Relaxed surfaces of SiP2Cu2 (I-42d)

Miller indices refer to the conventional cell with roughly a = 6.2 Å, c = 8.2 Å. A slab's termination, or an adsorbate's site, needn't be the most stable one. Unless it was free, the lattice is the bulk crystal's, which may come from another functional.

A (112) slab (32 Cu, 32 P and 16 Si atoms), relaxed in r2SCAN with the first 28 atoms held:
80
Lattice="8.9197 0 0 0 11.8917 0 0 0 25.9381" pbc="T T F"
Cu 0.851 2.24 11.145
Cu 5.839 5.213 11.145
Cu 0.851 8.186 11.145
Cu 5.839 11.159 11.145
P 6.458 1.38 11.903
P 0.232 4.353 11.903
P 6.458 7.326 11.903
P 0.232 10.299 11.903
P 2.462 1.032 12.21
P 4.228 4.005 12.21
P 2.462 6.978 12.21
P 4.228 9.95 12.21
Si 4.46 1.856 12.794
Si 2.23 4.829 12.794
Si 4.46 7.802 12.794
Si 2.23 10.775 12.794
Cu 8.069 0.171 12.969
Cu 7.54 3.144 12.969
Cu 8.069 6.117 12.969
Cu 7.54 9.09 12.969
Cu 1.379 1.868 14.094
Cu 5.31 4.841 14.094
Cu 1.379 7.814 14.094
Cu 5.31 10.787 14.094
P 4.692 1.008 14.853
P 1.998 3.981 14.853
P 4.692 6.954 14.853
P 1.998 9.927 14.853
Cu 4.962 9.968 8.127
Cu 3.458 0.183 8.227
P 4.65 2.101 8.521
P 2.035 4.994 8.643
Cu 5.875 0.221 8.696
P 4.696 7.818 8.685
Cu 1.512 8.384 8.709
P 2.037 10.503 8.668
Cu 1.486 2.854 8.835
Cu 5.233 5.67 8.755
P 8.748 1.396 9.212
P 6.944 4.356 9.249
P 8.643 7.289 9.307
P 7.003 10.301 9.334
Si 6.69 2.21 9.789
Si 0.081 5.145 9.782
Si 6.625 8.117 9.792
Si 0.167 11.131 9.758
Cu 3.696 3.94 9.884
Cu 3.072 6.61 9.902
Cu 3.443 9.259 10.067
Cu 3.196 1.525 10.184
P 8.645 0.609 15.138
P 8.659 6.585 15.145
P 6.956 9.547 15.135
P 6.939 3.599 15.161
Si 6.688 1.456 15.843
Si 0.013 4.458 15.801
Si 6.689 7.425 15.822
Si 8.912 10.373 15.854
Cu 3.507 2.665 15.978
Cu 3.565 8.684 16.027
Cu 3.031 11.761 16.005
Cu 3.042 5.875 16.054
Cu 5.543 4.697 16.677
Cu 0.938 1.618 16.796
Cu 5.684 10.45 16.794
Cu 0.897 7.545 16.888
Si 2.324 10.22 17.839
P 6.289 0.491 17.884
P 0.397 3.612 17.876
P 6.346 6.673 17.912
Si 4.178 7.158 17.919
P 0.26 9.511 17.884
Si 4.295 1.432 17.96
P 4.124 3.568 18.037
Cu 7.677 2.174 18.139
P 2.32 0.497 18.211
Cu 7.498 4.811 18.162
P 2.227 6.288 18.231
P 4.299 9.352 18.212
Si 2.218 4.218 19.169

A (103) slab (20 Cu, 20 P and 10 Si atoms), relaxed in r2SCAN with the first 18 atoms held:
50
Lattice="6.3071 0 0 3.1536 10.2454 0 0 0 26.5307" pbc="T T F"
P 7.884 8.067 11.324
Si 3.154 9.597 11.752
Cu 4.73 6.653 11.911
Cu 2.78 1.185 12.055
P 5.059 1.185 12.055
Cu 7.884 5.963 12.198
Si 6.307 3.019 12.358
P 4.73 4.549 12.786
P 4.402 8.519 13.265
Cu 6.681 8.519 13.265
P 1.577 2.243 13.744
Si 3.154 3.773 14.173
Cu 4.73 0.829 14.332
P 1.905 5.606 14.476
Cu 5.933 5.606 14.476
Cu 1.577 0.139 14.619
Si 3.154 7.44 14.778
P 7.884 8.97 15.207
P 7.949 5.799 7.859
Cu 8.217 8.012 8.031
P 7.34 10.047 8.122
Si 2.722 3.932 8.431
P 4.83 3.532 8.829
Cu 9.392 10.091 9.005
Si 6.275 5.223 9.242
Cu 1.84 2.236 9.713
P 5.034 7.001 9.668
Cu 4.491 1.48 9.79
Si 6.393 8.813 9.753
Cu 2.788 6.639 9.855
P 1.66 0.084 10.373
Cu 3.582 4.233 10.75
P 7.52 4.169 10.855
P 4.349 2.673 15.703
Cu 6.669 2.762 15.74
P 4.838 6.711 16.106
Cu 5.924 0.16 16.643
Cu 7.62 5.295 16.724
Si 6.377 8.238 16.752
P 5.029 10.045 16.872
Cu 4.992 4.551 16.991
Si 3.119 1.575 17.293
Cu 3.145 6.897 17.538
P 1.548 3.165 17.717
P 7.392 7.017 18.389
Cu 8.293 9.028 18.511
Si 5.828 2.923 18.61
Cu 2.953 4.653 18.591
P 4.779 0.976 18.663
P 5.037 4.792 19.331
